Relaxed surfaces of Y2TiF30Sb4 (C2/m)

Miller indices refer to the conventional cell with roughly a = 21.4 Å, b = 6.2 Å, c = 10.5 Å, beta = 126.2°. A slab's termination, or an adsorbate's site, needn't be the most stable one. Unless it was free, the lattice is the bulk crystal's, which may come from another functional.

A (001) slab (60 F, 8 Sb, 2 Ti and 4 Y atoms), relaxed in r2SCAN:
74
Lattice="6.1891 0 0 3.0945 10.48 0 0 0 33.2719" pbc="T T F"
F 3.095 2.569 7.705
F 1.713 4.93 8.03
F 4.476 4.93 8.03
Sb 3.095 4.015 8.867
F 4.827 7.17 9.815
F 7.551 7.17 9.815
F 1.663 3.013 9.852
F 4.526 3.013 9.852
F 3.095 5.073 10.416
F 6.189 5.125 10.998
Sb 6.189 7.079 11.061
F 1.219 0.84 11.328
F 4.97 0.84 11.328
Y 6.189 2.833 11.33
F 6.189 8.898 11.461
F 3.095 8.751 11.646
Ti 3.095 10.436 12.44
F 4.849 6.834 12.469
F 7.53 6.834 12.469
F 1.757 3.633 12.574
F 4.432 3.633 12.574
F 6.189 1.63 13.318
F 3.095 1.543 13.497
F 4.328 9.589 13.592
F 8.05 9.589 13.592
Y 3.095 7.659 13.767
Sb 3.095 3.344 13.968
F 3.095 5.299 14.089
F 6.189 5.091 14.536
F 4.874 7.242 15.116
F 7.504 7.242 15.116
F 1.74 3.21 15.217
F 4.449 3.21 15.217
F 3.095 8.828 15.924
Sb 6.189 6.162 16.064
F 1.392 0.597 16.308
F 4.797 0.597 16.308
F 4.797 5.336 16.964
F 7.582 5.336 16.964
Sb 3.095 10.251 17.208
F 6.189 7.585 17.348
F 1.74 2.724 18.055
F 4.449 2.724 18.055
F 4.409 9.172 18.156
F 7.969 9.172 18.156
F 6.189 0.843 18.736
F 3.095 0.635 19.183
Sb 3.095 2.59 19.304
Y 6.189 8.754 19.505
F 4.956 6.825 19.68
F 7.422 6.825 19.68
F 3.095 4.39 19.774
F 6.189 4.304 19.954
F 1.757 2.301 20.698
F 4.432 2.301 20.698
Ti 6.189 5.977 20.832
F 4.435 9.579 20.803
F 7.943 9.579 20.803
F 6.189 7.663 21.626
F 3.095 7.516 21.811
Y 6.189 3.1 21.942
F 4.97 5.093 21.944
F 7.408 5.093 21.944
Sb 3.095 9.334 22.211
F 6.189 0.809 22.274
F 3.095 0.861 22.856
F 1.663 2.92 23.42
F 4.526 2.92 23.42
F 4.456 9.243 23.457
F 7.922 9.243 23.457
Sb 3.095 1.919 24.405
F 1.713 1.004 25.242
F 4.476 1.004 25.242
F 3.095 3.364 25.567

A (20-1) slab (60 F, 8 Sb, 2 Ti and 4 Y atoms), relaxed in r2SCAN with the first 44 atoms held:
74
Lattice="6.1891 0 0 -3.0945 9.4488 0 0 0 35.266" pbc="T T F"
F 1.862 3.634 12.833
F 4.327 3.634 12.833
F 3.095 8.847 12.824
Ti 3.095 5.043 13.04
F -1.862 6.451 13.246
F 1.862 6.451 13.246
F 3.095 1.238 13.255
F -1.32 8.9 14.616
F 1.32 8.9 14.616
F 0 4.927 14.862
F 3.095 5.137 14.909
Y 3.095 7.512 14.88
Sb 3.095 0.794 15.12
F 1.705 1.981 15.418
F 4.485 1.981 15.418
F -1.342 6.766 16.224
F 1.342 6.766 16.224
Sb 0 5.412 16.659
F 3.095 8.877 16.837
F 0 9.397 16.781
F -1.35 4.251 17.155
F 1.35 4.251 17.155
F 1.35 1.429 18.111
F 4.84 1.429 18.111
F 0 6.252 18.429
F 3.095 5.732 18.485
Sb 0 0.267 18.607
F -1.752 8.363 19.042
F 1.752 8.363 19.042
F 1.705 3.698 19.848
F 4.485 3.698 19.848
Sb 3.095 4.886 20.146
F 3.095 0.542 20.357
F 0 0.753 20.404
Y 0 7.617 20.386
F -1.775 6.229 20.65
F 1.775 6.229 20.65
F 3.095 4.441 22.011
F -1.232 8.677 22.02
F 1.232 8.677 22.02
Ti 3.095 0.637 22.226
F 1.862 2.045 22.433
F 4.327 2.045 22.433
F 0 6.281 22.442
F 0 3.319 7.714
F -1.38 5.514 8.622
F 1.38 5.514 8.622
F 0 0.252 9.158
Sb 0 4.419 9.209
F 1.42 3.163 9.901
F 4.769 3.163 9.901
F -1.718 7.864 10.709
F 1.718 7.864 10.709
Sb 3.095 9.09 10.911
F 0 5.078 10.956
F 3.095 4.951 11.186
F 1.379 0.991 11.286
F 4.81 0.991 11.286
Y 3.095 2.564 11.261
Y 3.095 3.116 24.005
F -1.379 4.689 23.98
F 1.379 4.689 23.98
F 3.095 0.729 24.08
F 0 0.601 24.31
Sb 0 6.038 24.355
F -1.377 7.264 24.557
F 1.377 7.264 24.557
F 1.42 2.516 25.365
F 4.769 2.516 25.365
Sb 0 1.261 26.057
F 0 5.428 26.108
F 1.38 0.166 26.644
F 4.809 0.166 26.644
F 0 2.361 27.552

A (31-1) slab (90 F, 12 Sb, 3 Ti and 6 Y atoms), relaxed in r2SCAN with the first 37 atoms held:
111
Lattice="9.9426 0 0 -2.2608 11.705 0 0 0 28.0576" pbc="T T F"
F -0.845 6.422 12.266
Y 3.409 7.092 12.285
F 4.801 8.896 12.638
F 3.643 2.241 12.702
F 0.852 11.153 12.655
F 5.666 6.611 12.847
F 6.608 11.336 12.822
F 3.573 4.861 12.941
F 5.965 3.65 12.973
F 0.655 4.141 12.955
F 1.092 1.136 13.114
F 8.647 2.356 13.071
F 2.14 8.963 13.233
F 1.538 6.522 13.433
F 7.478 8.676 13.581
F 3.279 11.336 13.718
Sb -0.149 5.608 13.778
Sb 4.441 3.469 14.004
Ti 5.756 8.06 14.029
Sb 9.331 0.947 14.054
F 8.232 4.785 14.34
Sb 1.717 10.513 14.28
F 4.033 7.444 14.476
F 0.031 9.599 14.624
F -0.572 7.158 14.825
F 2.737 3.28 14.944
F 5.125 2.06 14.987
F 3.174 0.275 15.103
F 7.807 0.766 15.084
F -2.004 11.26 15.116
F 4.903 4.785 15.236
F 5.845 9.509 15.21
F 0.186 2.175 15.356
F 0.716 4.967 15.403
F 6.71 7.225 15.42
Y 8.102 9.029 15.772
F 2.413 9.699 15.791
F 1.574 0.459 7.792
F 5.861 2.717 7.833
F 3.118 10.002 7.753
F 8.742 0.488 7.885
F 5.309 8.154 7.99
F 0.917 3.299 8.217
F 5.62 5.516 8.158
F 7.78 7.197 8.26
F 0.454 9.127 8.292
F 7.559 10.058 8.257
F 2.712 7.546 8.447
F 3.051 4.78 8.665
F 0.597 6.033 8.665
Y 5.37 10.296 8.699
Ti 0.31 0.078 8.933
F 6.235 0.359 8.923
Sb 2.088 9.141 9.146
F 3.809 1.632 9.204
Sb 6.227 6.892 9.227
Sb 1.402 4.572 9.502
Sb 5.683 2.124 9.576
F 1.69 10.817 9.942
F 0.613 1.487 10.114
F 7.438 2.374 10.118
F 6.4 8.589 10.137
F 3.818 9.413 10.076
F -0.774 10.995 10.221
F 6.498 11.292 10.176
F 5.066 3.71 10.33
F 4.582 6.812 10.328
F -0.142 4.274 10.489
F 7.066 5.887 10.531
F 2.282 3.218 10.664
F 1.698 8.28 10.801
F 2.108 5.771 10.911
Y 2.618 1.039 11.123
F 5.178 1.135 11.147
F 8.594 3.28 16.91
Y 1.211 3.377 16.935
F -0.539 10.35 17.147
F -0.129 7.841 17.256
F 1.547 1.198 17.394
F 4.445 10.233 17.527
F 3.971 0.142 17.568
F 8.706 0.706 17.728
F 6.929 9.309 17.73
F 2.343 5.125 17.836
F 6.334 2.041 17.939
F 3.216 2.929 17.944
F 5.013 4.829 17.882
F 5.111 7.532 17.92
F 7.694 6.708 17.981
F -0.122 5.304 18.116
Sb 8.089 2.292 18.481
Sb 0.166 11.549 18.556
Sb 5.284 9.229 18.83
F 0.02 2.784 18.854
Sb -0.519 6.98 18.911
F 7.537 4.056 19.134
Ti 3.519 4.338 19.125
Y 6.141 5.825 19.358
F 0.971 10.088 19.392
F -1.482 11.341 19.393
F -1.143 8.575 19.61
F 2.913 1.117 19.841
F 3.952 6.063 19.801
F 1.115 6.993 19.766
F 3.731 8.924 19.798
F 5.891 10.605 19.899
F 6.202 7.967 20.067
F 7.911 1.698 20.224
F 5.03 3.928 20.172
F 2.255 3.957 20.265
F 8.393 6.119 20.304

A (100) slab (60 F, 8 Sb, 2 Ti and 4 Y atoms), relaxed in r2SCAN:
74
Lattice="6.1891 0 0 0 10.1888 0 0 0 37.3945" pbc="T T F"
F 1.721 9.361 7.787
F 4.468 9.361 7.787
F 3.095 1.289 8.872
Sb 3.095 9.618 9.011
F 3.095 7.888 9.681
F 1.625 9.939 10.36
F 4.564 9.939 10.36
F 3.095 4.268 10.655
F 1.67 2.206 11.42
F 4.519 2.206 11.42
Y 0 0.731 11.546
Sb 3.095 3.347 12.264
F 1.716 4.331 13.029
F 4.473 4.331 13.029
F 1.217 9.77 13.11
F 4.972 9.77 13.11
F 3.095 2.024 13.586
F 0 1.659 13.658
Ti 0 10.167 14.494
F 3.095 8.551 15.148
F 0 8.531 15.388
F 1.747 6.188 15.47
F 4.442 6.188 15.47
F 1.24 0.405 15.839
F 4.949 0.405 15.839
F 1.387 3.474 16.11
F 4.802 3.474 16.11
Sb 3.095 7.115 16.332
Sb 0 3.713 17.313
F 0 5.577 17.371
F 1.758 8.068 17.395
F 4.432 8.068 17.395
Y 0 9.6 17.513
F 0 1.842 17.743
F 3.095 5.847 17.826
F 1.768 0.253 18.653
F 4.421 0.253 18.653
F 1.326 3.833 18.741
F 4.863 3.833 18.741
F 0 8.427 19.569
F 3.095 2.244 19.651
Y 3.095 4.675 19.882
F 1.337 6.207 20
F 4.852 6.207 20
F 3.095 8.698 20.023
Sb 3.095 0.373 20.081
Sb 0 7.16 21.063
F 1.708 0.612 21.284
F 4.482 0.612 21.284
F 1.855 3.681 21.555
F 4.334 3.681 21.555
F 1.347 8.086 21.924
F 4.842 8.086 21.924
F 3.095 5.744 22.006
F 0 5.723 22.247
Ti 3.095 4.108 22.9
F 3.095 2.427 23.737
F 0 2.062 23.809
F 1.877 4.504 24.285
F 4.312 4.504 24.285
F 1.378 9.944 24.365
F 4.811 9.944 24.365
Sb 0 0.739 25.13
Y 3.095 3.355 25.848
F 1.424 1.88 25.975
F 4.765 1.88 25.975
F 0 10.006 26.74
F 1.469 4.336 27.035
F 4.72 4.336 27.035
F 0 6.387 27.714
Sb 0 4.657 28.384
F 0 2.797 28.523
F 1.374 4.914 29.607
F 4.815 4.914 29.607

A (010) slab (120 F, 16 Sb, 4 Ti and 8 Y atoms), relaxed in r2SCAN with the first 54 atoms held:
148
Lattice="10.1888 0 0 -2.0169 17.0393 0 0 0 27.3636" pbc="T T F"
Ti 0 0 12.135
F 8.544 0.894 12.135
Sb 3.713 2.932 12.135
F 5.577 2.976 12.135
Y 9.597 3.022 12.135
F 1.839 3.337 12.135
F 8.423 5.099 12.135
Sb 7.19 6.622 12.135
F 5.78 7.836 12.135
F 2.392 9.203 12.135
Sb 0.982 10.418 12.135
F -0.251 11.941 12.135
F 6.333 13.702 12.135
Y -1.425 14.017 12.135
F 2.595 14.063 12.135
Sb 4.459 14.107 12.135
F -0.372 16.146 12.135
F 0.423 1.359 13.367
F 7.749 15.68 13.367
F 3.468 1.732 13.524
F 3.839 4.36 13.454
F 6.213 5.589 13.477
F 8.14 7.454 13.484
F 0.032 9.585 13.484
F 1.959 11.45 13.477
F 4.333 12.679 13.454
F 4.704 15.307 13.524
F 0.618 6.787 13.839
F 7.554 10.252 13.839
F 6.135 1.066 13.88
F 8.062 2.931 13.887
F 0.247 4.159 13.909
F 7.925 12.88 13.909
F 0.11 14.109 13.887
F 2.037 15.974 13.88
F 3.663 7.16 13.997
F 4.509 9.879 13.997
F 8.495 0.684 15.229
Sb 7.085 1.898 15.229
F 5.852 3.421 15.229
F 2.247 5.182 15.229
Y 4.678 5.498 15.229
F 8.698 5.544 15.229
Sb 0.373 5.588 15.229
F 5.731 7.626 15.229
Ti 4.086 8.52 15.229
F 2.441 9.413 15.229
F -0.526 11.496 15.229
Y 3.494 11.542 15.229
Sb 7.799 11.452 15.229
F 5.925 11.857 15.229
F 2.32 13.619 15.229
Sb 1.087 15.141 15.229
F -0.323 16.356 15.229
F 0.883 5.961 6.994
F 7.289 11.078 6.994
F 6.016 1.412 7.511
F 2.156 15.627 7.511
F 7.917 3.28 7.702
F 0.255 13.759 7.702
F 3.546 7.136 7.817
F 4.626 9.903 7.817
F 0.441 3.446 7.935
F 7.731 13.593 7.935
Sb 0.561 5.156 8.643
Sb 7.611 11.883 8.643
F 2.549 4.756 8.706
F 8.935 5.583 8.66
F -0.763 11.456 8.66
F 5.622 12.283 8.706
F 8.425 0.82 8.819
F -0.253 16.22 8.819
Sb 7.081 2.103 8.872
F 5.685 7.516 8.858
F 2.487 9.523 8.858
Sb 1.091 14.936 8.872
F 5.713 3.639 8.984
Ti 4.086 8.52 8.955
F 2.458 13.401 8.984
Y 4.574 5.504 9.197
Y 3.598 11.535 9.197
F 1.058 6.67 9.617
F 7.114 10.369 9.617
F 6.092 1.239 10.182
F 2.08 15.801 10.182
F 3.69 7.248 10.294
F 4.482 9.791 10.294
F 8.045 2.988 10.367
F 0.298 4.287 10.396
F 7.873 12.752 10.396
F 0.127 14.052 10.367
F 3.475 1.798 10.694
F 4.697 15.241 10.694
F 6.182 5.601 10.806
F 8.141 7.401 10.754
F 0.031 9.638 10.754
F 1.99 11.439 10.806
F 0.422 1.358 10.904
F 3.775 4.472 10.935
F 4.397 12.567 10.935
F 7.75 15.681 10.904
F 0.311 4.047 16.428
F 7.861 12.992 16.428
F 3.664 7.161 16.46
F 4.508 9.878 16.46
F 6.133 1.119 16.61
F 8.093 2.919 16.558
F 0.079 14.12 16.558
F 2.038 15.921 16.61
F 0.611 6.721 16.669
F 7.561 10.318 16.669
F 3.788 4.232 16.967
F 6.23 5.532 16.997
F 1.942 11.507 16.997
F 4.384 12.807 16.967
F 0.396 1.272 17.07
F 7.776 15.768 17.07
F 8.183 7.281 17.182
F -0.011 9.758 17.182
F 3.028 1.85 17.746
F 5.144 15.19 17.746
Y 9.701 3.015 18.167
Y -1.529 14.024 18.167
Ti 0 0 18.408
F 8.561 4.881 18.38
F -0.389 12.158 18.38
F 8.59 1.003 18.506
Sb 7.193 6.417 18.492
F 5.85 7.7 18.545
F 2.322 9.339 18.545
Sb 0.978 10.623 18.492
F -0.418 16.036 18.506
F 5.34 2.937 18.704
Sb 3.525 3.363 18.721
F 1.536 3.763 18.658
F 6.635 13.276 18.658
Sb 4.647 13.676 18.721
F 2.832 14.103 18.704
F 3.645 5.074 19.428
F 4.527 11.966 19.428
F 0.54 1.384 19.547
F 7.632 15.656 19.547
F 6.358 5.239 19.662
F 1.814 11.8 19.662
F 8.259 7.107 19.852
F -0.087 9.932 19.852
F 3.203 2.558 20.369
F 4.969 14.481 20.369

A (10-1) slab (90 F, 12 Sb, 3 Ti and 6 Y atoms), relaxed in r2SCAN with the first 73 atoms held:
111
Lattice="6.1891 0 0 0 17.1583 0 0 0 33.2272" pbc="T T F"
Y 0 4.268 11.787
F 1.232 17.056 12.134
F 4.957 17.056 12.134
F 1.775 14.254 12.288
F 4.414 14.254 12.288
F 3.095 6.878 12.383
Sb 3.095 12.851 12.582
F 0 6.469 12.709
F 1.35 8.841 12.713
F 4.84 8.841 12.713
F 1.705 11.688 12.966
F 4.485 11.688 12.966
F 0 2.279 13.083
F 3.095 2.076 13.156
F 1.752 4.358 13.322
F 4.437 4.358 13.322
Sb 0 8.126 13.755
F 0 15.258 13.773
Sb 3.095 3.448 14.413
F 3.095 13.474 14.395
F 1.342 7.215 14.846
F 4.847 7.215 14.846
F 0 9.498 15.012
F 3.095 9.295 15.085
F 1.39 17.043 15.202
F 4.799 17.043 15.202
F 1.745 2.733 15.455
F 4.444 2.733 15.455
F 3.095 5.105 15.459
Sb 0 15.881 15.587
F 0 4.695 15.785
F 1.32 14.477 15.88
F 4.869 14.477 15.88
F 1.862 11.676 16.034
F 4.327 11.676 16.034
Y 3.095 7.305 16.381
Ti 3.095 10.376 16.614
Y 3.095 13.446 16.846
F 1.862 9.076 17.194
F 4.327 9.076 17.194
F 1.32 6.274 17.347
F 4.869 6.274 17.347
F 0 16.056 17.443
Sb 0 4.87 17.641
F 1.745 0.861 17.773
F 4.444 0.861 17.773
F 3.095 15.647 17.768
F 1.39 3.708 18.025
F 4.799 3.708 18.025
F 3.095 11.457 18.142
F 0 11.254 18.215
F 1.342 13.536 18.381
F 4.847 13.536 18.381
Sb 3.095 0.146 18.814
F 3.095 7.278 18.832
F 0 5.493 19.454
Sb 0 12.626 19.473
F 1.752 16.393 19.905
F 4.437 16.393 19.905
F 0 1.315 20.145
F 3.095 1.517 20.071
F 1.705 9.063 20.261
F 4.485 9.063 20.261
F 1.35 11.911 20.514
F 4.84 11.911 20.514
F 0 14.283 20.518
Sb 3.095 7.901 20.646
F 3.095 13.873 20.844
F 1.775 6.497 20.939
F 4.414 6.497 20.939
F 1.232 3.695 21.093
F 4.957 3.695 21.093
Y 0 16.483 21.44
F 1.719 16.393 7.54
F 4.47 16.393 7.54
F 3.095 14.035 7.921
Sb 3.095 15.756 8.612
F 3.095 6.067 8.752
F 3.095 0.084 9.75
F 1.659 15.075 9.851
F 4.53 15.075 9.851
F 0 0.146 10.025
F 1.696 7.875 10.214
F 4.493 7.875 10.214
Sb 3.095 6.69 10.503
F 3.095 12.542 10.749
F 1.705 5.272 10.785
F 4.485 5.272 10.785
F 1.216 2.522 10.935
F 4.973 2.522 10.935
Y 0 15.35 11.346
Ti 0 1.213 11.54
Ti 0 2.38 21.687
Y 0 5.402 21.881
F 1.216 1.071 22.292
F 4.973 1.071 22.292
F 1.705 15.48 22.442
F 4.485 15.48 22.442
F 3.095 8.209 22.478
Sb 3.095 14.061 22.724
F 1.696 12.877 23.013
F 4.493 12.877 23.013
F 0 3.447 23.202
F 1.659 5.676 23.376
F 4.53 5.676 23.376
F 3.095 3.509 23.477
F 3.095 14.684 24.476
Sb 3.095 4.995 24.615
F 3.095 6.716 25.306
F 1.719 4.358 25.688
F 4.47 4.358 25.688
